Relaxed structures from a DFT study of B on C's site at the Si core of the Frank partial of vacancy type in SiC (P63mc)

They can include metastable forms and reference structures, such as a clean host or a free molecule. Learned potentials proposed many of the starting structures, and made any amorphous part.

The defect in the dipole's cell (BC359Si360, charge +1, net moment 2 μB), relaxed in r2SCAN:
720
Lattice="15.9459 -19.0004 0.0069 16.0182 19.0004 0.1043 0 0 12.3107" pbc="T T T"
C 15.935 -9.071 0.031
Si 19.473 -8.435 0.048
C 21.251 -8.998 0.051
C 14.197 -6.486 0.051
C 19.481 -6.547 0.071
Si 15.984 -5.93 0.068
Si 21.236 -5.868 0.073
C 16.032 -4.058 0.104
C 21.252 -4.001 0.092
C 10.711 -3.706 0.07
Si 17.797 -3.439 0.108
Si 12.553 -3.339 0.104
C 17.876 -1.564 0.147
Si 21.355 -0.926 0.14
C 8.991 2.869 0.117
C 19.488 3.425 0.15
Si 21.24 4.005 0.127
C 10.689 5.605 0.115
Si 7.114 5.748 0.065
C 16.011 5.929 0.122
C 21.273 5.859 0.104
Si 12.46 6.377 0.118
Si 17.769 6.574 0.113
C 7.126 7.652 0.064
C 12.469 8.251 0.096
C 17.768 8.464 0.09
Si 10.66 8.68 0.086
Si 15.991 9.079 0.09
C 10.663 10.557 0.065
C 12.693 -1.511 0.187
Si 10.988 -0.872 0.246
Si 16.137 -0.936 0.158
C 16.129 0.93 0.19
Si 14.394 1.551 0.205
Si 19.515 1.557 0.204
C 14.295 3.409 0.161
Si 10.739 3.753 0.152
Si 16.033 4.059 0.15
C 11.048 0.915 0.292
C 21.25 0.911 0.273
Si 9.239 1.044 0.397
Si 6.328 0.249 1.223
C 7.999 -3.322 1.401
C 2.628 -2.9 1.445
Si 4.452 -2.308 1.418
C 4.49 -0.355 1.351
Si 0.785 0.322 1.433
C 25.137 0.501 1.38
C 16.781 -16.75 1.472
C 18.615 -14.198 1.52
C 13.227 -14.031 1.504
Si 15.028 -13.484 1.514
Si 20.401 -13.516 1.547
C 15.039 -11.566 1.543
C 9.726 -11.095 1.519
Si 13.284 -10.82 1.537
C 7.944 -8.383 1.501
Si 11.515 -8.146 1.539
C 6.165 -5.673 1.476
Si 7.97 -5.23 1.459
Si 24.212 -1.117 1.543
Si 27.175 0.564 1.519
C 6.347 2.287 1.475
Si 2.656 2.881 1.47
C 20.4 -11.588 1.573
Si 18.606 -10.994 1.562
C 18.598 -9.095 1.581
C 13.265 -8.927 1.556
C 23.923 -8.752 1.601
Si 16.83 -8.456 1.577
Si 22.118 -8.307 1.595
C 16.845 -6.566 1.604
C 22.117 -6.439 1.609
C 11.521 -6.262 1.557
Si 18.612 -5.938 1.613
Si 13.342 -5.832 1.592
Si 23.867 -5.713 1.599
C 18.648 -4.063 1.641
C 13.4 -3.981 1.638
C 23.843 -3.89 1.597
Si 15.186 -3.419 1.649
Si 20.399 -3.408 1.64
Si 9.815 -3.02 1.613
Si 25.505 -2.983 1.582
C 29.117 -2.968 1.579
C 30.912 -0.306 1.553
C 27.345 2.55 1.583
Si 29.185 3.03 1.576
Si 8.034 3.314 1.629
Si 23.877 3.796 1.57
C 8.027 5.217 1.617
C 23.927 5.642 1.593
Si 25.749 6.008 1.601
Si 9.777 6.099 1.645
Si 20.412 6.514 1.641
C 9.796 7.978 1.628
Si 7.981 8.373 1.605
C 15.124 8.421 1.633
C 20.416 8.394 1.621
Si 23.992 8.728 1.609
Si 13.33 8.941 1.63
Si 18.654 9.08 1.624
C 13.321 10.835 1.609
C 18.641 10.977 1.606
Si 11.512 11.293 1.603
Si 22.201 11.416 1.602
Si 16.857 11.634 1.604
C 11.499 13.2 1.592
C 16.842 13.555 1.584
Si 13.222 14.08 1.588
Si 18.636 14.174 1.577
Si 14.966 16.752 1.557
C 15.28 -1.554 1.696
C 20.493 -1.544 1.679
Si 13.556 -0.916 1.724
Si 18.734 -0.94 1.69
C 18.7 0.928 1.745
Si 16.959 1.564 1.729
C 11.681 3.32 1.704
C 16.897 3.439 1.693
C 22.083 3.368 1.678
Si 13.414 3.992 1.695
Si 18.64 4.061 1.686
C 13.372 5.84 1.662
C 18.64 5.934 1.656
Si 15.126 6.538 1.656
C 9.938 -1.182 1.816
C 13.572 0.925 1.754
Si 11.837 1.51 1.806
Si 22.05 1.551 1.816
C 8.766 -0.102 2.062
C 7.305 -0.57 2.575
Si 7.177 -2.523 2.894
Si 3.557 0.31 2.923
Si 24.593 1.285 2.942
C 14.037 -16.688 3.008
Si 15.869 -16.096 3.014
C 15.91 -14.169 3.048
Si 12.379 -13.295 3.047
Si 8.847 -7.849 3.039
C 8.835 -5.949 3.016
Si 5.311 -4.95 3.007
C 5.345 -3.001 2.967
C 1.724 -0.323 2.961
C 3.584 2.24 3.001
Si 5.395 2.915 3.025
Si 17.708 -13.553 3.062
C 17.715 -11.635 3.093
C 12.378 -11.381 3.072
Si 15.94 -10.967 3.087
Si 21.262 -10.885 3.121
Si 10.634 -10.565 3.061
C 15.935 -9.071 3.109
C 21.252 -8.997 3.129
C 10.6 -8.674 3.071
Si 14.179 -8.365 3.101
Si 19.473 -8.435 3.126
Si 24.798 -8.043 3.14
C 14.197 -6.486 3.128
C 19.482 -6.546 3.149
C 24.8 -6.173 3.138
Si 15.984 -5.93 3.146
Si 10.663 -5.574 3.096
Si 26.524 -5.273 3.132
C 10.711 -3.706 3.148
Si 22.995 -3.324 3.138
C 26.493 -3.341 3.125
Si 28.164 -2.339 3.098
C 23.16 -1.424 3.117
C 28.058 -0.261 3.077
Si 29.963 0.355 3.076
C 24.675 3.095 3.113
Si 26.555 3.341 3.125
C 5.381 4.871 3.078
C 26.588 5.255 3.144
Si 7.114 5.748 3.143
Si 23.074 6.335 3.141
C 7.125 7.652 3.142
C 23.075 8.208 3.146
C 10.662 10.558 3.144
C 21.303 10.849 3.143
C 15.976 10.979 3.147
Si 14.176 11.549 3.144
Si 19.536 11.588 3.141
C 14.152 13.482 3.128
C 19.529 13.508 3.12
Si 15.928 14.186 3.12
C 15.906 16.115 3.1
Si 17.725 16.75 3.087
Si 21.237 -5.868 3.151
C 16.033 -4.058 3.182
C 21.254 -4 3.171
Si 17.798 -3.439 3.186
Si 12.552 -3.339 3.182
C 17.876 -1.564 3.224
Si 16.137 -0.936 3.236
Si 21.37 -0.927 3.221
C 8.991 2.869 3.195
C 14.296 3.409 3.238
C 19.495 3.425 3.229
Si 10.739 3.753 3.23
Si 21.246 4.001 3.23
Si 16.034 4.059 3.228
C 10.689 5.605 3.193
C 16.011 5.93 3.199
C 21.275 5.856 3.182
Si 12.46 6.377 3.196
Si 17.77 6.574 3.191
C 12.468 8.251 3.174
C 17.768 8.464 3.168
Si 10.659 8.68 3.164
Si 21.32 8.96 3.155
Si 15.991 9.079 3.168
C 12.693 -1.511 3.264
Si 10.988 -0.872 3.324
C 16.13 0.929 3.268
Si 14.395 1.551 3.283
Si 19.543 1.559 3.29
C 11.048 0.915 3.37
C 21.313 0.915 3.363
Si 9.239 1.045 3.474
Si 6.329 0.249 4.301
C 4.492 -0.355 4.429
C 16.78 -16.751 4.549
Si 7.97 -5.23 4.537
C 7.999 -3.322 4.478
C 2.629 -2.9 4.523
Si 4.454 -2.308 4.496
Si 0.786 0.324 4.506
C 25.296 0.448 4.47
Si 2.657 2.881 4.548
C 18.615 -14.199 4.598
C 13.23 -14.033 4.581
Si 15.029 -13.485 4.592
Si 20.401 -13.516 4.624
C 15.039 -11.567 4.621
C 9.727 -11.09 4.598
Si 18.605 -10.995 4.639
Si 13.284 -10.82 4.615
C 13.265 -8.927 4.632
C 7.944 -8.382 4.578
Si 11.515 -8.145 4.616
C 11.521 -6.262 4.635
C 6.165 -5.673 4.553
C 29.112 -2.936 4.648
Si 24.238 -1.116 4.625
C 30.895 -0.306 4.622
Si 27.224 0.525 4.589
C 6.347 2.288 4.553
Si 14.972 16.754 4.634
C 20.4 -11.588 4.651
C 18.598 -9.095 4.658
C 23.924 -8.75 4.678
Si 16.83 -8.456 4.655
Si 22.118 -8.307 4.673
C 16.845 -6.566 4.681
C 22.118 -6.438 4.687
Si 18.612 -5.937 4.691
Si 13.342 -5.832 4.669
Si 23.868 -5.714 4.678
C 18.649 -4.062 4.718
C 13.4 -3.981 4.716
C 23.847 -3.893 4.677
Si 15.186 -3.419 4.726
Si 20.4 -3.405 4.717
Si 9.815 -3.02 4.69
Si 25.506 -2.986 4.669
C 27.365 2.527 4.651
Si 29.19 3.03 4.658
Si 8.034 3.314 4.707
Si 23.871 3.816 4.676
C 8.027 5.217 4.695
C 23.929 5.656 4.672
C 13.372 5.84 4.739
C 18.64 5.933 4.733
Si 25.751 6.014 4.687
Si 9.777 6.099 4.723
Si 15.126 6.538 4.734
Si 20.413 6.514 4.721
C 9.796 7.979 4.706
Si 7.981 8.374 4.683
C 15.123 8.422 4.711
C 20.416 8.394 4.698
Si 23.992 8.729 4.687
Si 13.329 8.941 4.708
Si 18.654 9.08 4.702
C 13.319 10.837 4.686
C 18.642 10.977 4.684
Si 11.511 11.297 4.679
Si 22.201 11.416 4.679
Si 16.857 11.634 4.682
C 11.497 13.211 4.667
C 16.843 13.555 4.662
Si 13.22 14.085 4.659
Si 18.637 14.174 4.655
C 15.28 -1.554 4.773
C 20.497 -1.54 4.755
Si 13.556 -0.916 4.801
Si 18.738 -0.94 4.766
C 13.572 0.925 4.832
C 18.711 0.927 4.818
Si 16.967 1.564 4.802
C 11.681 3.32 4.781
C 16.898 3.438 4.769
C 22.09 3.365 4.767
Si 13.414 3.992 4.772
Si 18.641 4.06 4.767
C 9.938 -1.182 4.893
Si 11.837 1.51 4.884
Si 22.186 1.523 4.957
C 8.766 -0.103 5.139
C 7.305 -0.57 5.653
Si 24.493 1.278 5.939
C 5.346 -3.001 6.045
Si 7.178 -2.523 5.972
C 1.719 -0.323 6.036
Si 3.556 0.31 6
C 14.04 -16.689 6.088
Si 15.87 -16.096 6.095
C 15.91 -14.17 6.126
Si 17.708 -13.554 6.14
Si 12.38 -13.293 6.125
C 12.381 -11.379 6.149
Si 10.636 -10.563 6.139
C 10.601 -8.672 6.149
Si 8.848 -7.848 6.117
C 8.835 -5.948 6.094
Si 5.311 -4.95 6.085
C 28.072 -0.269 6.132
C 3.583 2.24 6.078
Si 5.395 2.914 6.103
C 17.715 -11.635 6.171
Si 15.94 -10.967 6.165
Si 21.262 -10.885 6.198
C 15.935 -9.071 6.186
C 21.252 -8.997 6.206
Si 14.179 -8.365 6.179
Si 19.473 -8.434 6.204
Si 24.799 -8.043 6.218
C 14.197 -6.486 6.205
C 19.482 -6.546 6.226
C 24.801 -6.173 6.216
Si 15.984 -5.93 6.223
Si 21.238 -5.866 6.229
Si 10.663 -5.574 6.173
Si 26.525 -5.271 6.214
C 21.255 -3.998 6.248
C 10.711 -3.706 6.226
Si 22.996 -3.319 6.215
C 26.496 -3.34 6.208
Si 28.165 -2.337 6.183
C 23.162 -1.418 6.19
Si 29.966 0.354 6.161
C 24.697 3.1 6.18
Si 26.547 3.333 6.199
C 5.381 4.871 6.156
C 26.598 5.256 6.217
Si 7.114 5.748 6.22
Si 23.07 6.34 6.22
C 7.125 7.652 6.219
C 23.074 8.212 6.224
C 17.768 8.465 6.245
Si 10.66 8.681 6.241
Si 21.319 8.961 6.233
Si 15.991 9.08 6.245
C 10.663 10.56 6.221
C 21.303 10.85 6.22
C 15.974 10.98 6.224
Si 14.174 11.552 6.22
Si 19.537 11.588 6.219
C 14.148 13.491 6.202
C 19.529 13.508 6.197
Si 15.928 14.187 6.197
C 15.905 16.117 6.177
Si 17.725 16.75 6.164
C 16.033 -4.058 6.259
Si 17.798 -3.438 6.263
Si 12.552 -3.339 6.259
C 17.877 -1.563 6.3
C 12.692 -1.511 6.342
Si 16.138 -0.936 6.313
Si 21.366 -0.914 6.302
C 16.133 0.93 6.342
C 8.991 2.869 6.272
C 14.296 3.409 6.315
C 19.491 3.424 6.308
Si 10.739 3.753 6.307
Si 21.244 3.998 6.302
Si 16.034 4.058 6.305
C 10.689 5.605 6.27
C 16.011 5.929 6.276
C 21.273 5.857 6.26
Si 12.459 6.377 6.273
Si 17.77 6.574 6.269
C 12.468 8.251 6.251
Si 10.988 -0.872 6.401
C 11.047 0.915 6.447
C 21.282 0.918 6.446
Si 14.397 1.551 6.359
Si 19.547 1.554 6.372
Si 9.239 1.045 6.552
Si 6.329 0.249 7.378
C 4.492 -0.355 7.506
C 25.262 0.462 7.511
C 16.78 -16.751 7.628
C 6.165 -5.673 7.631
Si 7.97 -5.23 7.615
C 7.999 -3.322 7.556
C 2.629 -2.9 7.6
Si 4.453 -2.308 7.573
Si 0.785 0.324 7.586
Si 27.198 0.529 7.641
C 6.347 2.287 7.631
Si 2.656 2.881 7.626
C 18.614 -14.199 7.676
C 13.23 -14.033 7.658
Si 15.028 -13.486 7.67
Si 20.401 -13.516 7.702
C 15.04 -11.566 7.698
C 20.399 -11.589 7.728
C 9.728 -11.089 7.673
Si 18.605 -10.995 7.717
Si 13.285 -10.819 7.693
C 18.598 -9.096 7.736
C 13.266 -8.926 7.71
Si 16.83 -8.456 7.732
C 7.944 -8.381 7.656
Si 11.515 -8.145 7.694
C 11.521 -6.261 7.713
Si 13.342 -5.832 7.747
C 29.112 -2.937 7.726
Si 24.234 -1.106 7.701
C 30.896 -0.306 7.7
C 27.363 2.528 7.722
Si 29.186 3.028 7.737
Si 23.874 3.812 7.737
C 23.929 5.657 7.744
C 11.497 13.211 7.745
C 16.843 13.555 7.739
Si 13.22 14.086 7.739
Si 18.637 14.174 7.732
Si 14.972 16.754 7.715
C 23.924 -8.75 7.755
Si 22.118 -8.307 7.75
C 16.845 -6.566 7.758
C 22.118 -6.438 7.764
Si 18.612 -5.937 7.768
Si 23.868 -5.713 7.756
C 18.648 -4.063 7.795
C 13.4 -3.981 7.793
C 23.846 -3.893 7.753
Si 15.186 -3.419 7.803
Si 20.399 -3.405 7.795
Si 9.815 -3.02 7.768
Si 25.502 -2.98 7.752
C 15.28 -1.553 7.85
C 20.494 -1.542 7.833
Si 18.736 -0.937 7.844
Si 8.034 3.314 7.784
C 16.896 3.439 7.847
C 22.088 3.367 7.84
Si 13.414 3.992 7.849
Si 18.64 4.059 7.842
C 8.027 5.217 7.772
C 13.372 5.84 7.816
C 18.639 5.933 7.811
Si 25.751 6.015 7.759
Si 9.777 6.099 7.801
Si 15.126 6.538 7.811
Si 20.412 6.515 7.797
C 9.796 7.979 7.783
Si 7.981 8.374 7.76
C 15.123 8.421 7.788
C 20.416 8.395 7.776
Si 23.993 8.73 7.764
Si 13.329 8.941 7.785
Si 18.653 9.08 7.779
C 13.319 10.837 7.762
C 18.641 10.978 7.761
Si 11.511 11.297 7.757
Si 22.201 11.417 7.757
Si 16.857 11.634 7.759
Si 13.556 -0.916 7.878
C 13.572 0.925 7.907
C 18.701 0.928 7.898
Si 16.964 1.563 7.881
C 11.681 3.32 7.858
C 9.938 -1.182 7.971
Si 11.837 1.51 7.96
Si 22.171 1.521 8.026
C 8.766 -0.102 8.217
C 7.305 -0.57 8.73
Si 7.177 -2.523 9.049
Si 24.468 1.288 8.981
C 5.345 -3.001 9.122
C 1.723 -0.323 9.112
Si 3.556 0.309 9.077
C 14.036 -16.689 9.166
Si 15.866 -16.097 9.174
C 15.91 -14.17 9.204
Si 17.708 -13.554 9.219
Si 12.379 -13.291 9.202
C 17.715 -11.635 9.249
C 12.382 -11.377 9.226
Si 15.94 -10.967 9.243
Si 10.636 -10.564 9.216
C 10.6 -8.672 9.227
Si 8.848 -7.849 9.195
C 8.835 -5.948 9.172
Si 5.31 -4.95 9.162
C 28.055 -0.263 9.173
Si 29.953 0.353 9.239
C 3.584 2.24 9.156
Si 5.395 2.914 9.18
C 24.692 3.105 9.247
C 5.381 4.871 9.233
Si 17.724 16.75 9.242
Si 21.262 -10.885 9.276
C 15.935 -9.071 9.264
C 21.251 -8.998 9.284
Si 14.179 -8.364 9.257
Si 19.473 -8.435 9.281
Si 24.799 -8.043 9.296
C 14.197 -6.486 9.283
C 19.481 -6.547 9.303
C 24.8 -6.173 9.294
Si 15.984 -5.93 9.301
Si 21.237 -5.868 9.306
Si 10.663 -5.574 9.251
Si 26.524 -5.272 9.293
C 16.032 -4.058 9.336
C 21.253 -4.001 9.324
C 10.711 -3.706 9.303
Si 17.797 -3.439 9.34
Si 12.553 -3.339 9.337
Si 22.993 -3.321 9.291
C 26.493 -3.342 9.287
Si 28.162 -2.334 9.266
C 23.155 -1.427 9.265
Si 26.542 3.342 9.268
C 26.595 5.263 9.289
C 10.689 5.605 9.348
Si 7.114 5.748 9.298
C 21.273 5.858 9.336
Si 23.071 6.339 9.294
Si 17.769 6.574 9.346
C 7.125 7.651 9.296
C 23.074 8.211 9.301
C 12.468 8.251 9.329
C 17.768 8.464 9.323
Si 10.66 8.68 9.319
Si 21.319 8.961 9.31
Si 15.991 9.079 9.323
C 10.663 10.558 9.297
C 21.303 10.85 9.298
C 15.976 10.979 9.302
Si 14.176 11.549 9.296
Si 19.536 11.588 9.296
C 14.152 13.482 9.275
C 19.528 13.508 9.275
Si 15.928 14.186 9.274
C 15.905 16.115 9.254
C 17.874 -1.565 9.377
C 12.693 -1.511 9.419
Si 16.136 -0.936 9.39
Si 21.364 -0.916 9.378
C 16.127 0.929 9.419
Si 14.394 1.552 9.436
Si 19.542 1.554 9.445
C 8.991 2.869 9.35
C 14.294 3.409 9.393
C 19.49 3.424 9.384
Si 10.739 3.753 9.385
Si 21.244 3.999 9.372
Si 16.033 4.059 9.382
C 16.01 5.93 9.354
Si 12.46 6.377 9.351
Si 10.988 -0.872 9.479
C 11.048 0.915 9.525
C 21.278 0.917 9.526
Si 9.239 1.044 9.63
Si 6.328 0.249 10.456
C 7.999 -3.322 10.634
C 4.49 -0.355 10.584
C 25.212 0.48 10.56
C 16.78 -16.751 10.705
C 13.229 -14.03 10.735
Si 15.028 -13.484 10.748
C 7.944 -8.383 10.734
C 6.165 -5.673 10.709
Si 7.97 -5.23 10.692
C 2.628 -2.9 10.678
Si 4.452 -2.308 10.651
Si 0.782 0.322 10.66
Si 27.15 0.545 10.693
C 6.347 2.287 10.708
Si 2.655 2.881 10.704
C 18.615 -14.198 10.753
Si 20.401 -13.516 10.78
C 15.04 -11.565 10.776
C 20.4 -11.588 10.806
C 9.728 -11.091 10.751
Si 18.606 -10.994 10.794
Si 13.285 -10.819 10.77
C 18.598 -9.095 10.813
C 13.265 -8.926 10.788
C 23.923 -8.752 10.832
Si 16.83 -8.456 10.81
Si 22.118 -8.307 10.828
Si 11.515 -8.146 10.772
C 16.845 -6.566 10.836
C 22.117 -6.439 10.842
C 11.521 -6.262 10.79
Si 18.611 -5.938 10.845
Si 13.342 -5.832 10.825
Si 23.867 -5.714 10.834
C 23.843 -3.893 10.829
Si 9.815 -3.02 10.846
Si 25.505 -2.984 10.835
C 29.116 -2.968 10.794
Si 24.231 -1.107 10.77
C 30.907 -0.307 10.769
C 27.351 2.551 10.786
Si 29.179 3.028 10.814
Si 23.875 3.812 10.805
C 8.027 5.217 10.85
C 23.929 5.656 10.821
Si 25.752 6.012 10.834
Si 7.981 8.373 10.837
Si 23.993 8.728 10.841
C 13.321 10.835 10.84
C 18.641 10.977 10.839
Si 11.512 11.293 10.833
Si 22.201 11.416 10.835
Si 16.856 11.634 10.837
C 11.499 13.2 10.821
C 16.842 13.555 10.817
Si 13.222 14.08 10.81
Si 18.636 14.174 10.81
Si 14.964 16.752 10.791
C 18.646 -4.064 10.873
C 13.4 -3.981 10.871
Si 15.186 -3.419 10.881
Si 20.397 -3.408 10.871
C 15.28 -1.553 10.928
C 20.488 -1.545 10.908
Si 18.732 -0.94 10.92
Si 8.034 3.314 10.862
C 11.681 3.32 10.936
C 16.894 3.439 10.925
C 22.087 3.37 10.914
Si 13.414 3.992 10.927
Si 18.638 4.061 10.916
C 13.372 5.84 10.894
C 18.639 5.934 10.888
Si 9.777 6.099 10.878
Si 15.126 6.537 10.889
Si 20.412 6.516 10.872
C 9.796 7.978 10.86
C 15.124 8.421 10.866
C 20.416 8.395 10.854
Si 13.33 8.941 10.863
Si 18.654 9.08 10.857
C 9.938 -1.182 11.049
Si 13.556 -0.916 10.956
C 13.572 0.926 10.987
C 18.691 0.927 10.97
Si 11.837 1.51 11.039
Si 16.956 1.564 10.957
Si 22.16 1.526 11.098
C 8.766 -0.102 11.294
C 7.305 -0.57 11.808
Si 7.177 -2.523 12.127
Si 24.447 1.293 12.05
C 14.048 -16.671 12.243
Si 15.867 -16.09 12.249
C 8.834 -5.949 12.25
Si 5.31 -4.95 12.24
C 5.345 -3.001 12.2
C 1.718 -0.324 12.191
Si 3.554 0.309 12.155
C 3.583 2.24 12.233
C 15.914 -14.164 12.282
Si 17.709 -13.551 12.296
Si 12.379 -13.293 12.278
C 17.717 -11.633 12.326
C 12.381 -11.378 12.304
Si 15.941 -10.967 12.32
Si 10.636 -10.566 12.294
C 10.6 -8.674 12.305
Si 14.179 -8.365 12.334
Si 8.847 -7.849 12.272
Si 10.663 -5.574 12.329
Si 28.145 -2.371 12.339
C 23.147 -1.423 12.34
B 28.004 -0.313 12.273
Si 29.957 0.359 12.318
Si 5.394 2.914 12.258
C 24.691 3.103 12.324
Si 26.541 3.334 12.341
C 5.381 4.871 12.311
C 15.903 16.115 12.332
Si 17.722 16.751 12.319
Si 21.263 -10.885 12.354
Si 24.796 -8.048 12.373
C 24.795 -6.182 12.371
Si 26.518 -5.291 12.368
C 26.482 -3.394 12.362
Si 22.991 -3.321 12.366
C 26.595 5.257 12.371
Si 23.073 6.334 12.372
C 23.075 8.208 12.38
Si 21.32 8.959 12.388
C 21.303 10.849 12.376
C 15.975 10.979 12.38
Si 14.175 11.55 12.376
Si 19.536 11.588 12.374
C 14.149 13.486 12.357
C 19.528 13.508 12.353
Si 15.926 14.187 12.352
